Relaxed point defects in CaMo2O7 (P21)

Each is one defect in a periodic cell, named by the atoms that it adds and removes. Nearby atoms may have rearranged, and its site needn't be the most stable one. Unless it was free, the lattice is the bulk crystal's, which may come from another functional.

N in place of one O atom (Ca6Mo12NO41, charge +3), loosely relaxed in r2SCAN:
60
Lattice="6.9899 7.3312 0.0153 -1.4052 7.3312 7.2209 5.5848 -7.3312 7.2362" pbc="T T T"
O 5.908 3.864 2.016
O 2.996 4.027 2.33
O 7.769 7.238 2.723
Mo 4.707 4.376 3.17
O 4.889 6.035 3.456
O 4.624 -1.071 3.705
N 0.281 2.631 3.73
O 7.707 2.222 3.864
Mo 7.771 0.586 4.207
Mo 7.863 8.037 4.226
O 1.33 2.746 4.395
O 4.849 3.486 4.674
O 5.259 10.7 4.674
O 2.634 0.326 4.848
O 2.525 7.667 4.98
O 6.332 0.117 5.261
O 6.778 7.466 5.398
Mo 4.317 -0.05 5.478
O 4.231 -1.425 6.477
Mo 10.216 -0.06 6.747
O 4.492 1.207 6.668
O 4.251 5.901 6.747
Mo 3.182 7.286 6.652
Ca 4.768 -3.806 7.012
O 2.371 3.478 7.015
O 9.352 3.457 6.954
Ca 4.789 3.572 6.955
Ca 4.709 10.868 6.973
O 4.267 8.544 7.242
O 6.861 -2.403 7.288
O 11.276 1.225 7.261
O 6.853 12.09 7.407
O 7.003 4.972 7.53
Ca -0.552 7.158 7.564
Ca 6.212 7.164 7.65
O 1.842 7.065 7.72
Ca 6.567 -0.103 7.827
O 6.914 2.232 7.755
O 6.914 -5.087 7.87
Mo 7.941 -3.668 7.874
O 8.9 -0.219 7.855
O 7.095 9.37 7.878
Mo 0.968 3.548 8.005
Mo 7.989 3.598 8
O 4.499 -3.106 9.213
O 4.433 4.215 9.28
O 8.67 3.742 9.718
O 1.6 3.987 9.729
O 6.295 7.07 9.934
O 6.155 -0.151 9.978
Mo 10.311 4.333 10.503
Mo 3.236 4.516 10.467
O 10.125 5.941 10.972
O 6.316 2.425 11.094
Mo 6.396 0.773 11.442
O 3.54 3.587 11.873
O 7.973 7.555 12.31
O 5.181 0.371 12.623
O 7.889 3.454 14.043
O 9.83 5.869 14.079

N in place of one O atom (Ca6Mo12NO41, charge +2, atomic moments summing to 0.7 μB), loosely relaxed in r2SCAN:
60
Lattice="6.9899 7.3312 0.0153 -1.4052 7.3312 7.2209 5.5848 -7.3312 7.2362" pbc="T T T"
O 5.92 3.886 2.025
O 3.02 4.018 2.338
O 7.876 7.087 2.699
Mo 4.714 4.386 3.181
O 4.857 6.05 3.455
O 4.683 -1.136 3.721
N 0.415 2.466 3.723
O 7.704 2.227 3.847
Mo 0.916 0.638 4.17
Mo 7.796 0.588 4.174
O 1.579 2.536 4.344
O 4.886 3.506 4.688
O 2.671 0.164 4.928
O 2.52 7.646 4.969
O 6.382 0.097 5.229
O 6.824 7.419 5.407
Mo 4.344 -0.105 5.49
O 4.328 -1.467 6.523
Mo 3.188 7.291 6.644
O 4.554 1.178 6.663
Mo 10.204 -0.026 6.752
O 4.24 5.898 6.756
O 9.344 3.463 6.932
Ca 4.773 3.55 6.954
Ca 4.691 10.897 6.969
Ca 4.764 -3.792 7.093
O 2.385 3.505 7.06
O 4.279 8.554 7.214
O 6.873 -2.396 7.328
O 11.271 1.247 7.275
O 6.942 4.963 7.416
O 6.846 12.097 7.418
Ca -0.557 7.164 7.617
Ca 6.242 7.183 7.583
O 1.852 7.092 7.718
O 6.906 -5.093 7.849
O 8.87 -0.164 7.841
Ca 6.532 -0.091 7.814
O 6.9 2.239 7.767
Mo 7.937 -3.68 7.898
Mo 7.955 3.63 7.945
O 7.113 9.373 7.909
Mo 0.964 3.56 8.022
O 4.419 -3.048 9.23
O 4.432 4.116 9.307
O 8.549 3.902 9.661
O 1.594 3.977 9.757
O 6.337 7.078 9.892
O 6.138 -0.126 9.971
Mo 3.244 4.452 10.497
Mo 10.185 4.526 10.469
O 10.034 6.179 10.808
O 6.286 2.417 11.164
Mo 6.382 0.755 11.46
O 3.518 3.529 11.915
O 10.505 3.654 11.946
O 7.992 7.582 12.301
O 5.187 0.305 12.642
O 7.88 3.447 14.061
O 9.799 5.894 14.107

V in place of one Mo atom (Ca6Mo11O42V, charge +1), loosely relaxed in r2SCAN:
60
Lattice="6.9899 7.3312 0.0153 -1.4052 7.3312 7.2209 5.5848 -7.3312 7.2362" pbc="T T T"
O 2.385 2.739 0.841
O 5.31 3.935 1.775
O 7.74 7.216 2.577
O 2.565 4.608 2.742
Mo 4.426 4.616 3.125
O 4.915 6.224 3.356
O 1.098 2.545 3.481
O 7.772 2.343 3.862
Mo 1.045 0.853 3.954
O 4.74 3.707 4.585
O 2.683 0.367 4.747
O 2.62 7.579 4.872
O 6.737 0.122 5.235
O 6.827 7.93 5.174
Mo 3.293 0.048 6.487
Mo 10.254 -0.038 6.55
Mo 3.249 7.333 6.589
O 4.172 -1.439 6.655
O 9.395 3.52 6.666
O 4.343 5.975 6.745
Ca 4.782 -3.745 6.772
O 2.36 3.479 6.756
Ca 4.844 3.616 6.836
Ca 4.894 10.931 7.026
O 4.412 1.272 7.051
O 11.278 1.268 7.12
O 4.247 8.682 7.095
O 7.02 5 7.23
O -0.058 4.94 7.324
Ca -0.558 7.236 7.45
Ca 6.488 -0.045 7.538
Ca 6.451 7.294 7.455
O 8.885 7.328 7.509
O 8.875 -0.206 7.573
O 7.024 2.299 7.593
O 1.863 7.132 7.599
Mo 8.058 3.689 7.74
O 6.935 9.615 7.742
Mo 1.028 3.653 7.838
O 6.601 -5.048 7.931
O 6.471 -2.365 7.947
V 6.864 -3.539 9.065
O 4.625 3.958 9.093
O 4.829 -3.638 9.369
O 8.824 3.918 9.433
O 1.705 3.925 9.525
O 6.314 7.211 9.725
O 6.264 0.214 9.79
Mo 3.421 4.411 10.266
Mo 10.427 4.257 10.378
O 3.448 6.087 10.493
O 10.571 5.913 10.618
O 6.691 2.606 11.211
Mo 6.5 7.996 11.278
Mo 6.566 0.922 11.353
O 3.679 3.596 11.79
O 10.428 3.498 11.935
O 8.22 7.58 12.058
O 5.313 0.515 12.504
O 9.894 5.893 13.911

V in place of one Mo atom (Ca6Mo11O42V, atomic moments summing to 0.8 μB), loosely relaxed in r2SCAN:
60
Lattice="6.9899 7.3312 0.0153 -1.4052 7.3312 7.2209 5.5848 -7.3312 7.2362" pbc="T T T"
O 5.877 3.941 1.991
O 2.96 3.939 2.354
O 0.752 0.028 2.616
Mo 4.659 4.39 3.155
O 4.724 6.064 3.399
O 7.833 2.435 3.844
O 0.767 2.431 3.95
V 0.934 0.704 4.114
O 4.887 3.568 4.678
O 2.555 0.278 4.876
O 2.587 7.621 4.876
O 6.677 0.308 5.248
O 6.705 7.691 5.21
Mo 3.206 0.015 6.573
Mo 10.217 0.03 6.622
Mo 3.237 7.347 6.583
O 4.223 -1.398 6.73
O 4.25 5.933 6.74
O 9.311 3.544 6.835
O 2.321 3.582 6.829
Ca 4.751 -3.705 6.945
Ca 4.757 3.607 6.95
Ca 4.76 10.956 6.953
O 4.274 1.3 7.119
O 4.305 8.633 7.12
O 11.277 1.311 7.182
O 6.873 -2.347 7.319
O -0.124 4.983 7.344
O 6.878 4.97 7.318
Ca 6.383 -0.038 7.513
Ca -0.583 7.296 7.546
Ca 6.423 7.29 7.504
O 8.826 -0.105 7.636
O 1.858 7.215 7.614
O 8.824 7.205 7.63
O 6.928 -5.046 7.697
O 6.925 2.276 7.722
O 6.935 9.612 7.712
Mo 7.936 -3.632 7.858
Mo 0.948 3.699 7.87
Mo 7.938 3.688 7.874
O 4.516 -3.356 9.212
O 4.506 3.95 9.208
O 1.6 3.969 9.579
O 8.591 3.966 9.582
O 6.249 -0.07 9.795
O 6.279 7.27 9.779
Mo 3.297 4.413 10.376
Mo 10.282 4.422 10.388
O 3.369 6.087 10.617
O 10.33 6.097 10.623
O 6.411 2.419 11.102
Mo 6.47 0.741 11.328
Mo 6.491 8.091 11.308
O 3.511 3.586 11.9
O 10.519 3.611 11.918
O 8.179 7.646 12.127
O 5.269 0.276 12.505
O 9.819 5.946 14.013
O 7.917 3.573 14.056

V in place of one Mo atom (Ca6Mo11O42V, charge +2, atomic moments summing to 0.8 μB), loosely relaxed in r2SCAN:
60
Lattice="6.9899 7.3312 0.0153 -1.4052 7.3312 7.2209 5.5848 -7.3312 7.2362" pbc="T T T"
O 1.203 2.212 0.955
O 5.282 3.719 1.788
V 1.228 3.51 1.965
O 7.739 7.066 2.589
O 2.558 4.183 2.926
Mo 4.45 4.422 3.157
O 4.794 6.082 3.227
O 0.87 2.412 3.525
O 7.854 2.392 3.777
Mo 0.967 0.683 3.981
O 4.938 3.66 4.652
O 5.015 10.911 4.665
O 2.617 0.289 4.783
O 2.63 7.436 4.8
O 6.721 0.266 5.232
O 6.746 7.665 5.155
Mo 3.299 -0.011 6.514
Mo 3.256 7.315 6.533
Mo 10.228 -0.041 6.563
O 4.261 -1.456 6.748
O 2.374 3.532 6.74
O 9.308 3.478 6.739
Ca 4.636 -3.823 6.751
O 4.345 5.968 6.785
Ca 4.82 3.63 6.897
O 4.249 8.698 6.95
Ca 4.91 10.931 7.027
O 11.329 1.225 7.116
O 4.353 1.273 7.054
O -0.062 4.945 7.332
O 7.007 5.002 7.33
Ca -0.524 7.241 7.424
Ca 6.463 0.067 7.497
O 8.9 7.245 7.536
Ca 6.42 7.291 7.495
O 8.834 -0.121 7.576
O 1.872 7.193 7.559
O 7.988 -2.958 7.733
O 6.759 -2.45 7.695
O 6.978 9.597 7.682
O 6.959 2.327 7.761
Mo 1.04 3.66 7.825
Mo 8.021 3.697 7.866
O 4.643 4.011 9.146
O 4.956 -3.35 9.285
O 1.722 3.921 9.511
O 8.915 3.985 9.5
O 6.304 7.215 9.747
O 6.24 -0.177 9.758
Mo 3.411 4.421 10.302
Mo 10.508 4.396 10.393
O 3.408 6.09 10.563
O 10.516 6.033 10.725
O 6.742 2.359 10.885
Mo 6.582 0.711 11.233
Mo 6.515 8.054 11.264
O 3.672 3.586 11.822
O 8.216 7.6 12.075
O 5.358 0.484 12.461
O 9.789 5.838 13.922

V in place of one Mo atom (Ca6Mo11O42V, charge +3), loosely relaxed in r2SCAN:
60
Lattice="6.9899 7.3312 0.0153 -1.4052 7.3312 7.2209 5.5848 -7.3312 7.2362" pbc="T T T"
O 1.064 2.187 0.908
O 5.335 3.814 1.775
V 1.044 3.377 2.003
O 2.558 4.54 2.61
O 7.836 7.091 2.613
Mo 4.532 4.649 3.068
O 5.069 6.248 3.155
O 1.11 2.458 3.552
O 7.795 2.395 3.812
Mo 1.109 0.653 4.019
O 4.765 3.841 4.58
O 2.691 0.158 4.823
O 2.607 7.406 4.81
O 6.844 7.683 5.139
O 6.67 0.267 5.258
Mo 10.217 -0.091 6.548
Mo 3.35 -0.098 6.594
Mo 3.213 7.314 6.555
Ca 4.64 -3.878 6.662
O 2.374 3.462 6.673
O 9.318 3.517 6.759
O 4.284 5.955 6.803
O 4.364 -1.501 6.873
Ca 4.801 3.61 6.859
O 4.232 8.685 6.961
Ca 4.938 10.891 6.986
O 4.34 1.241 7.096
O 11.295 1.187 7.107
O 6.954 4.99 7.235
O -0.047 4.892 7.289
Ca -0.568 7.155 7.384
Ca 6.497 0.047 7.54
Ca 6.383 7.262 7.523
O 8.856 -0.227 7.602
O 8.928 7.138 7.577
O 1.818 7.225 7.57
O 6.983 9.547 7.649
O 6.966 2.327 7.731
Mo 1.057 3.603 7.78
Mo 7.984 3.725 7.832
O 6.814 -2.401 7.903
O 8.03 -2.921 8.216
O 4.683 4.01 9.091
O 4.861 -3.527 9.281
O 1.75 3.875 9.452
O 8.809 4.069 9.503
O 6.203 -0.087 9.797
O 6.252 7.222 9.765
Mo 3.436 4.417 10.232
Mo 10.411 4.37 10.381
O 3.402 6.089 10.471
O 10.544 5.997 10.719
O 6.786 2.423 10.945
Mo 6.569 0.778 11.274
Mo 6.462 8.053 11.286
O 3.696 3.601 11.76
O 10.474 3.54 11.876
O 8.17 7.58 12.083
O 5.337 0.57 12.5
O 9.819 5.808 13.881
